Relaxed surfaces of Fe2Ga2S5 (P63/mmc)

Miller indices refer to the conventional cell with roughly a = 3.6 Å, c = 29.9 Å. A slab's termination, or an adsorbate's site, needn't be the most stable one. Unless it was free, the lattice is the bulk crystal's, which may come from another functional.

A (0001) slab (8 Fe, 8 Ga and 20 S atoms), relaxed in r2SCAN+rVV10:
36
Lattice="3.6056 0 0 0 6.3578 0 0 0 40.531" pbc="T T F"
S 1.803 1.072 7.051
S 0 4.251 7.051
Ga 0 2.145 8.069
Ga 1.803 5.323 8.069
S 0 2.065 10.266
S 1.803 5.244 10.266
Fe 1.803 3.09 11.549
Fe 0 6.268 11.549
S 1.803 1.037 12.869
S 0 4.215 12.869
Fe 1.803 3.108 14.155
Fe 0 6.287 14.155
S 0 2.067 15.462
S 1.803 5.246 15.462
Ga 0 2.111 17.661
Ga 1.803 5.29 17.661
S 1.803 1.039 18.676
S 0 4.218 18.676
S 0 2.14 21.855
S 1.803 5.319 21.855
Ga 1.803 1.068 22.87
Ga 0 4.247 22.87
S 1.803 1.112 25.069
S 0 4.29 25.069
Fe 0 0.071 26.376
Fe 1.803 3.25 26.376
S 0 2.142 27.662
S 1.803 5.321 27.662
Fe 0 0.089 28.982
Fe 1.803 3.268 28.982
S 1.803 1.114 30.265
S 0 4.293 30.265
Ga 1.803 1.034 32.462
Ga 0 4.213 32.462
S 0 2.106 33.48
S 1.803 5.285 33.48
